Relaxed structures: Fm-3m LaP(100) on P21/c Ag2SiS3(001)

5 cells of LaP(100) on 2 of Ag2SiS3(001), with [01-3] along [110]; the film is strained by −2.2% and −2.6% in the plane and +0.7% along its normal. The learned potential PET-MAD placed the film on the substrate, for up to three pairs of terminations. DFT then relaxed up to 6 Å on each side of the interface, with the rest of the substrate held and the rest of the film rigid, and the same atoms of each slab alone.

The interface (32 Ag, 40 La, 40 P, 48 S and 16 Si atoms), relaxed in r2SCAN+rVV10:
176
Lattice="6.5875 6.6115 0 -6.5875 6.6115 0 0 0 60.48" pbc="T T F"
Ag -2.285 3.221 7.685
Ag -2.285 9.833 7.685
S -0.425 1.69 7.845
S -4.018 4.848 7.819
S 2.569 4.848 7.819
S -0.425 8.301 7.845
Ag 0.416 3.919 8.686
Ag 0.416 10.531 8.686
S -3.489 7.799 9.476
S 3.099 7.799 9.476
Si -3.353 5.642 9.638
Si 3.235 5.642 9.638
Si -1.311 7.685 9.643
Si 5.276 7.685 9.643
S -1.199 5.536 9.912
S 5.388 5.536 9.912
Ag 1.721 2.577 11.06
Ag 1.721 9.189 11.06
S -0.692 2.011 11.414
S -4.321 4.996 11.394
S 2.267 4.996 11.394
S -0.692 8.623 11.414
Ag -2.392 3.529 12.552
Ag -5.782 6.835 12.583
Ag 0.806 6.835 12.583
Ag -2.392 10.14 12.552
S -0.908 5.317 13.731
S -3.848 8.288 13.679
S 2.739 8.288 13.679
S -0.908 11.929 13.731
Ag -3.317 5.88 14.211
Ag 3.27 5.88 14.211
S -0.403 2.176 15.171
S -0.403 8.787 15.171
Si 1.756 2.28 15.431
Si 1.756 8.891 15.431
Si -0.293 4.332 15.468
Si -0.293 10.943 15.468
S 1.866 4.436 15.728
S 1.866 11.047 15.728
Ag -1.807 7.343 16.688
Ag 4.781 7.343 16.688
S -1.276 4.935 17.22
S -4.216 7.906 17.168
S 2.371 7.906 17.168
S -1.276 11.547 17.22
Ag -2.732 3.083 18.347
Ag -5.93 6.388 18.316
Ag 0.658 6.388 18.316
Ag -2.732 9.694 18.347
S -0.799 1.629 19.443
S -0.798 8.241 19.443
S -4.446 4.6 19.495
S 2.142 4.6 19.495
Ag -0.268 4.037 19.975
Ag -0.268 10.649 19.975
S -3.94 7.742 20.936
S 2.647 7.742 20.936
Si -3.831 5.585 21.233
Si 2.757 5.585 21.233
Si -1.782 7.638 21.195
Si 4.806 7.638 21.195
S -1.672 5.482 21.492
S 4.916 5.482 21.492
Ag 1.243 2.574 22.452
Ag 1.243 9.186 22.452
S -1.167 2.011 22.932
S -1.167 8.623 22.932
S -4.814 4.982 22.984
S 1.774 4.982 22.984
Ag -2.88 3.529 24.08
Ag -6.27 6.835 24.111
Ag 0.318 6.835 24.111
Ag -2.88 10.14 24.08
S -1.216 5.136 25.241
S 5.082 5.447 25.188
S 2.232 8.268 25.185
S -4.415 8.348 25.263
Ag -3.559 6.011 25.451
Ag 2.682 5.855 25.869
S -0.955 9.044 26.614
Si 1.192 9.02 26.834
Si -0.684 4.212 27.048
Si -0.833 11.24 26.986
S 1.393 11.194 26.975
S -0.839 2.057 27.061
Si 1.347 2.172 27.165
S 1.452 4.359 27.472
Ag -2.212 7.312 27.81
S 1.801 8.154 28.632
S -1.781 4.932 28.679
S 5.014 5.335 28.761
S -4.497 7.68 28.755
Ag 4.354 7.84 29.205
Ag -4.431 4.889 29.358
Ag 0.062 6.579 29.439
La -0.127 13.009 31.501
La -1.406 3.789 31.612
La 2.552 5.045 31.638
La -2.808 7.789 31.63
La 1.172 9.039 31.626
P -4.101 5.076 31.735
P 3.878 7.754 31.666
P 1.155 2.502 31.777
P -0.117 6.423 31.849
P -1.437 10.307 31.788
P 2.521 5.102 34.64
P -0.125 13.021 34.633
La 1.185 2.441 34.686
P -1.455 3.776 34.669
La -4.084 5.089 34.686
La -0.124 6.414 34.723
P -2.772 7.724 34.653
La 3.842 7.736 34.661
P 1.212 9.051 34.674
La -1.432 10.383 34.691
P 1.194 2.446 37.727
La -1.441 3.768 37.727
P -4.076 5.091 37.727
La 2.511 5.091 37.727
P -0.124 6.413 37.727
La -2.759 7.735 37.727
P 3.829 7.735 37.727
La 1.194 9.057 37.727
P -1.441 10.38 37.727
La -0.124 13.024 37.727
La 1.194 2.446 40.774
P -1.441 3.768 40.774
La -4.076 5.091 40.774
P 2.511 5.091 40.774
La -0.124 6.413 40.774
P -2.759 7.735 40.774
La 3.829 7.735 40.774
P 1.194 9.057 40.774
La -1.441 10.38 40.774
P -0.124 13.024 40.774
P 1.194 2.446 43.821
La -1.441 3.768 43.821
P -4.076 5.091 43.821
La 2.511 5.091 43.821
P -0.124 6.413 43.821
La -2.759 7.735 43.821
P 3.829 7.735 43.821
La 1.194 9.057 43.821
P -1.441 10.38 43.821
La -0.124 13.024 43.821
La 1.194 2.446 46.868
P -1.441 3.768 46.868
La -4.076 5.091 46.868
P 2.511 5.091 46.868
La -0.124 6.413 46.868
P -2.759 7.735 46.868
La 3.829 7.735 46.868
P 1.194 9.057 46.868
La -1.441 10.38 46.868
P -0.124 13.024 46.868
P 1.197 2.453 49.895
La -1.443 3.775 49.862
P -4.073 5.098 49.895
La 2.509 5.097 49.862
P -0.121 6.42 49.895
La -2.761 7.742 49.862
P 3.832 7.743 49.895
La 1.192 9.064 49.862
P -1.438 10.387 49.895
La -0.126 13.031 49.862
La 1.19 2.458 52.826
La -4.08 5.103 52.826
La -0.127 6.425 52.826
La 3.825 7.747 52.826
La -1.445 10.392 52.826
P -1.443 3.78 52.878
P 2.51 5.102 52.878
P -2.76 7.747 52.878
P 1.192 9.069 52.878
P -0.125 13.036 52.878

The strained slab of Fm-3m LaP(100) alone (40 La and 40 P atoms), relaxed in r2SCAN+rVV10:
80
Lattice="6.5875 6.6115 0 -6.5875 6.6115 0 0 0 34.56" pbc="T T F"
P 1.187 2.442 6.663
La -1.448 3.764 6.68
P -4.083 5.087 6.663
La 2.504 5.086 6.68
P -0.131 6.409 6.663
La -2.766 7.731 6.679
P 3.822 7.731 6.663
La 1.187 9.053 6.679
P -1.448 10.376 6.663
La -0.131 13.02 6.68
La 1.187 2.441 9.663
P -1.448 3.764 9.651
La -4.083 5.086 9.663
P 2.504 5.086 9.651
La -0.131 6.408 9.663
P -2.766 7.731 9.651
La 3.822 7.731 9.663
P 1.187 9.053 9.651
La -1.448 10.375 9.663
P -0.131 13.02 9.651
P 1.187 2.441 12.712
La -1.449 3.763 12.712
P -4.083 5.085 12.712
La 2.504 5.085 12.712
P -0.131 6.407 12.712
La -2.766 7.73 12.712
P 3.822 7.73 12.712
La 1.187 9.052 12.712
P -1.448 10.374 12.712
La -0.131 13.019 12.712
La 1.187 2.441 15.759
P -1.449 3.763 15.759
La -4.083 5.085 15.759
P 2.504 5.085 15.759
La -0.131 6.407 15.759
P -2.766 7.73 15.759
La 3.822 7.73 15.759
P 1.187 9.052 15.759
La -1.448 10.374 15.759
P -0.131 13.019 15.759
P 1.187 2.441 18.806
La -1.449 3.763 18.806
P -4.083 5.085 18.806
La 2.504 5.085 18.806
P -0.131 6.407 18.806
La -2.766 7.73 18.806
P 3.822 7.73 18.806
La 1.187 9.052 18.806
P -1.448 10.374 18.806
La -0.131 13.019 18.806
La 1.187 2.441 21.853
P -1.449 3.763 21.853
La -4.083 5.085 21.853
P 2.504 5.085 21.853
La -0.131 6.407 21.853
P -2.766 7.73 21.853
La 3.822 7.73 21.853
P 1.187 9.052 21.853
La -1.448 10.374 21.853
P -0.131 13.019 21.853
La -1.451 3.77 24.847
La 2.502 5.092 24.847
La -2.768 7.737 24.847
La 1.184 9.059 24.847
La -0.133 13.026 24.847
P 1.189 2.448 24.881
P -4.081 5.093 24.881
P -0.128 6.415 24.881
P 3.824 7.737 24.881
P -1.446 10.382 24.881
La 1.183 2.453 27.812
La -4.087 5.097 27.812
La -0.135 6.42 27.812
La 3.818 7.742 27.812
La -1.452 10.386 27.812
P -1.45 3.775 27.863
P 2.502 5.097 27.863
P -2.768 7.742 27.863
P 1.185 9.064 27.863
P -0.133 13.031 27.863

The interface (32 Ag, 40 La, 40 P, 48 S and 16 Si atoms), relaxed in r2SCAN+rVV10:
176
Lattice="6.5875 6.6115 0 -6.5875 6.6115 0 0 0 60.48" pbc="T T F"
S -0.57 1.668 7.739
Ag -5.535 6.537 7.663
Ag 1.052 6.537 7.663
S -0.57 8.28 7.739
S -4.018 4.672 7.883
S 2.569 4.672 7.883
Ag 0.326 3.821 8.67
Ag 0.326 10.433 8.67
S -3.502 7.777 9.445
S 3.085 7.777 9.445
Si -3.387 5.605 9.65
Si 3.2 5.605 9.65
Si -1.341 7.645 9.579
Si 5.247 7.645 9.579
S -1.24 5.491 9.892
S 5.347 5.491 9.892
Ag 1.731 2.574 11.035
Ag 1.731 9.185 11.035
S -0.695 2.005 11.329
S -0.695 8.616 11.329
S -4.335 4.991 11.423
S 2.252 4.991 11.423
Ag -2.392 3.529 12.521
Ag -2.392 10.14 12.521
Ag -5.782 6.835 12.553
Ag 0.806 6.835 12.553
S -3.848 8.288 13.649
S 2.739 8.288 13.649
S -0.908 5.317 13.701
S -0.908 11.929 13.701
Ag -3.317 5.88 14.181
Ag 3.27 5.88 14.181
S -0.403 2.176 15.141
S -0.403 8.787 15.141
Si 1.756 2.28 15.4
Si -0.293 4.332 15.438
Si 1.756 8.891 15.4
Si -0.293 10.943 15.438
S 1.866 4.436 15.697
S 1.866 11.047 15.697
Ag -1.807 7.343 16.658
Ag 4.781 7.343 16.658
S -4.216 7.906 17.137
S 2.371 7.906 17.137
S -1.276 4.935 17.189
S -1.276 11.547 17.189
Ag -2.732 3.083 18.317
Ag -5.93 6.388 18.286
Ag 0.658 6.388 18.286
Ag -2.732 9.694 18.317
S -0.799 1.629 19.413
S -0.798 8.241 19.413
S -4.446 4.6 19.465
S 2.142 4.6 19.465
Ag -0.268 4.037 19.945
Ag -0.268 10.649 19.945
S -3.94 7.742 20.905
S 2.647 7.742 20.905
Si -3.831 5.585 21.202
Si 2.757 5.585 21.202
Si -1.782 7.638 21.165
Si 4.806 7.638 21.165
S -1.672 5.482 21.462
S 4.916 5.482 21.462
Ag 1.243 2.574 22.422
Ag 1.243 9.186 22.422
S -1.167 2.011 22.902
S -1.167 8.623 22.902
S -4.814 4.982 22.954
S 1.774 4.982 22.954
Ag -2.88 3.529 24.05
Ag -2.88 10.14 24.05
Ag -6.27 6.835 24.081
Ag 0.318 6.835 24.081
S 4.959 5.539 25.085
S -4.32 8.247 25.183
S -1.014 4.824 25.292
S 2.216 8.2 25.267
Ag -2.904 6.299 25.603
Ag 2.58 5.782 26.035
S -1.119 9.049 26.526
Si -0.846 11.192 26.737
Si 1.012 8.991 26.771
S 1.343 11.152 26.831
Si -0.654 3.87 27.148
S -0.548 1.725 27.157
Si 1.581 2.034 27.154
S 1.483 4.19 27.651
S -3.844 7.575 28.537
S -2.011 4.419 28.62
S 5.024 5.228 28.611
S 1.232 7.974 28.608
Ag -4.649 4.939 29.271
Ag -0.711 6.492 29.317
Ag 3.404 6.974 29.255
Ag -2.16 9.354 29.324
La -1.951 3.305 31.473
La 5.907 5.928 31.501
La 1.947 4.571 31.598
La -3.368 7.275 31.595
La 0.673 8.568 31.58
P 0.605 1.98 31.669
P -0.658 5.979 31.747
P 3.32 7.243 31.714
P -1.979 9.851 31.735
P 1.956 11.221 31.662
La 0.625 1.95 34.624
P -2.002 3.287 34.596
P 1.96 4.599 34.576
P -3.324 7.242 34.63
La 3.289 7.247 34.643
P 0.653 8.569 34.625
La 1.96 11.21 34.634
P -0.675 12.521 34.599
La -0.683 5.923 34.656
La -1.987 9.884 34.655
P 0.64 1.954 37.676
La -1.995 3.277 37.676
La 1.957 4.599 37.676
P -0.678 5.921 37.676
La -3.313 7.244 37.676
P 3.275 7.244 37.676
La 0.64 8.566 37.676
P -1.995 9.888 37.676
P 1.957 11.21 37.676
La -0.678 12.533 37.676
La 0.64 1.954 40.723
P -1.995 3.277 40.723
P 1.957 4.599 40.723
La -0.678 5.921 40.723
P -3.313 7.244 40.723
La 3.275 7.244 40.723
P 0.64 8.566 40.723
La -1.995 9.888 40.723
La 1.957 11.21 40.723
P -0.678 12.533 40.723
P 0.64 1.954 43.77
La -1.995 3.277 43.77
La 1.957 4.599 43.77
P -0.678 5.921 43.77
La -3.313 7.244 43.77
P 3.275 7.244 43.77
La 0.64 8.566 43.77
P -1.995 9.888 43.77
P 1.957 11.21 43.77
La -0.678 12.533 43.77
La 0.64 1.954 46.817
P -1.995 3.277 46.817
P 1.957 4.599 46.817
La -0.678 5.921 46.817
P -3.313 7.244 46.817
La 3.275 7.244 46.817
P 0.64 8.566 46.817
La -1.995 9.888 46.817
La 1.957 11.21 46.817
P -0.678 12.533 46.817
P 0.643 1.962 49.844
La -1.997 3.283 49.811
La 1.955 4.606 49.811
P -0.675 5.929 49.844
La 5.908 5.928 49.811
La -3.315 7.25 49.811
P 3.278 7.251 49.844
La 0.638 8.573 49.811
P -1.992 9.896 49.844
P 1.96 11.218 49.844
La 0.636 1.966 52.775
P -1.997 3.288 52.827
P 1.956 4.611 52.827
La -0.681 5.933 52.775
P 5.908 5.933 52.827
P -3.314 7.255 52.827
La 3.271 7.255 52.775
P 0.638 8.578 52.827
La -1.999 9.9 52.775
La 1.954 11.222 52.775
